LiInOTe (Pmm2)

The formula and the starting structure were drawn at random, so another structure may well be more stable.

The geometry is from LDA (VASP, 520 eV cutoff) under symmetry constraints.

Computing times, on virtual CPUs of a shared server
Method | k-points | One run
LDA (VASP) | 10×9×7 | 70 s on 1 CPU
r2SCAN (VASP) | 10×9×7 | 5.1 min on 1 CPU
One run is the wall time to compute the 4-atom cell from scratch, at fixed geometry with those k-points, plus any analysis of its bands, orbitals and charges, which differs between methods.

The density of states is a broadened average over interpolated bands, and can be 20% or more from the value at the Fermi level itself. The Fermi velocity is from interpolated bands, which at times puts it 10 to 20% too low. The k-mesh alone can make changes of about 3% in the density of states, so its trend here is hardly resolved.

The crystal is orthorhombic (Pmm2). Its primitive cell in fractional coordinates:
a, b, c = 3.706, 4.058, 5.335 Å; α, β, γ = 90°, 90°, 90°
Li 0 0 0.5302
O 0 0.5 0.4329
In 0.5 0.5 0.2428
Te 0.5 0 0.9014

At 0 K, LDA finds no imaginary vibration at the zone centre.

Formation energy (eV/atom): LDA gives −1.068
Volume per atom (Å³): LDA gives 20.06
Bulk modulus (GPa): LDA gives 40
Density of states at E_F (states/eV per atom): LDA gives 0.23
Shear modulus (GPa): LDA gives 13
Debye temperature from elasticity (K): LDA gives 191
Highest phonon at Γ (cm⁻¹): LDA gives 453
Mean Fermi velocity (10⁵ m/s): LDA gives 4.7

It has no band gap in LDA. The machine-learned potential SevenNet-0 has no result, as it relaxes the parent to another structure.